Relaxed point defects in ScZrN2 (R-3m)

Each is one defect in a periodic cell, named by the atoms that it adds and removes. Nearby atoms may have rearranged, and its site needn't be the most stable one. Unless it was free, the lattice is the bulk crystal's, which may come from another functional.

One N vacancy (N29Sc15Zr15), relaxed in r2SCAN:
59
Lattice="-4.8155 8.3406 0 8.0258 -0.9267 -5.2469 -8.0258 -0.9267 -5.2469" pbc="T T T"
Sc -4.814 6.487 -10.485
N -1.609 -0.921 -9.193
N -3.213 1.856 -9.183
N -4.815 4.623 -9.195
Zr -3.207 -0.004 -7.869
Zr -0.005 0.05 -7.906
Zr -4.812 2.793 -7.864
Zr -1.613 2.776 -7.865
Zr 1.6 2.782 -7.861
Zr -6.454 5.537 -7.903
Zr -3.17 5.534 -7.907
Zr -0.004 5.556 -7.865
N -4.813 0.931 -6.562
N -1.602 0.918 -6.55
N 1.605 0.923 -6.551
N -6.421 3.708 -6.556
N -0.002 3.704 -6.553
N -8.021 6.484 -6.553
N -1.611 6.49 -6.556
N -3.214 3.714 -6.549
Sc -4.825 -0.925 -5.252
Sc 4.826 -0.926 -5.251
Sc -6.425 1.842 -5.256
Sc 0 1.844 -5.253
Sc -3.205 1.854 -5.257
Sc -1.672 -0.889 -5.199
Sc 1.669 -0.887 -5.2
Sc 3.211 1.862 -5.249
Sc -8.027 4.636 -5.242
Sc -4.814 4.558 -5.201
Sc -1.606 4.638 -5.248
Sc 1.611 4.634 -5.247
Sc 4.81 4.635 -5.248
N -6.418 0.002 -3.942
N -3.21 0 -3.94
N 0.002 -0.002 -3.945
N 3.212 0.001 -3.942
N -8.024 2.777 -3.945
N -4.815 2.781 -3.935
N -1.604 2.779 -3.931
N 1.606 2.781 -3.935
N -9.635 5.561 -3.948
N -6.415 5.566 -3.946
N -3.217 5.561 -3.943
N 0.004 5.563 -3.947
Zr -4.817 0.922 -2.628
Zr -1.597 0.931 -2.618
Zr 1.601 0.93 -2.617
Zr -3.205 3.712 -2.619
Zr 0.008 3.708 -2.624
Zr -4.819 6.483 -2.635
Zr -1.601 6.488 -2.617
N -3.213 1.859 -1.314
N -0.004 1.854 -1.306
N -4.81 4.633 -1.315
N -1.603 4.629 -1.312
N -6.417 7.412 -1.313
N -3.215 7.414 -1.316
Sc -1.607 2.776 -0.005
